AuBiOTe (P4/nmm)

This crystal was derived from AgBiOTe (P4/nmm; itself a constructed crystal) by replacing Ag by Au.

Structure relaxed by r2SCAN in our DFT code. Relaxed separately: the hybrid HSE06 (our DFT code), PBEsol (our DFT code) and the hybrid HISS+SOC (our DFT code).

Computing times, on virtual CPUs of a shared Intel Xeon server
Method | k-points | One run
r2SCAN (our DFT code) | 9×9×4 | 2.6 min on 1 CPU
PBEsol (our DFT code) | 9×9×4 | 2.6 min on 1 CPU
r2SCAN+D4 (VASP) | 9×9×4 | not given
MVS (VASP) | 9×9×4 | not given
HISS+SOC (our DFT code) | 4×4×2 | 6 min on 8 CPUs
HSE06 (our DFT code) | 4×4×2 | 4.5 min on 1 CPU
One run is the wall time to compute the 8-atom cell from scratch, at fixed geometry with those k-points, plus any analysis of its bands, orbitals and charges, which differs between methods. Semilocal runs correct the energies, forces and stresses of HISS+SOC (our DFT code) and HSE06 (our DFT code) for a coarse k-mesh, and a single run's time leaves them out.

A machine-learned potential finds that this structure, once disturbed, distorts and gains at least 25 meV per atom. HISS is a doubly range-separated hybrid on PBE, with exact exchange only at middle range. The HSE06 k-mesh is coarse, which can put its gap about 0.05 eV off. The density of states is a broadened average over interpolated bands, and can be 20% or more from the value at the Fermi level itself.

The crystal is tetragonal (P4/nmm). Its primitive cell in extended XYZ format, in Å:
8
Lattice="0 2.8669 -2.8669 0 2.8669 2.8669 10.2474 0 0" pbc="T T T"
O 5.124 0 0
O 5.124 2.867 0
Au 0 0 0
Au 0 2.867 0
Te 8.146 1.433 -1.433
Te 2.101 1.433 1.433
Bi 3.906 1.433 -1.433
Bi 6.341 1.433 1.433

Band gap (eV): r2SCAN gives 0.26, HSE06 gives 0.48, PBEsol gives 0.00, HISS+SOC gives 0.41
Formation energy (eV/atom): r2SCAN gives −0.524, HSE06 gives −0.462, PBEsol gives −0.529
Volume per atom (Å³): r2SCAN gives 21.06, HSE06 gives 20.85, PBEsol gives 20.46, HISS+SOC gives 20.67
Bulk modulus (GPa): PBEsol gives 81
Density of states at E_F (states/eV per atom): PBEsol gives 0.06
Shear modulus (GPa): PBEsol gives 36
Debye temperature from elasticity (K): PBEsol gives 218
Highest phonon at Γ (cm⁻¹): r2SCAN gives 361, PBEsol gives 366

MVS in the program VASP disagrees on the band gap, giving 0.80 eV.

At 0 K, r2SCAN finds it unstable, with imaginary vibration at the zone centre (down to 59i cm⁻¹).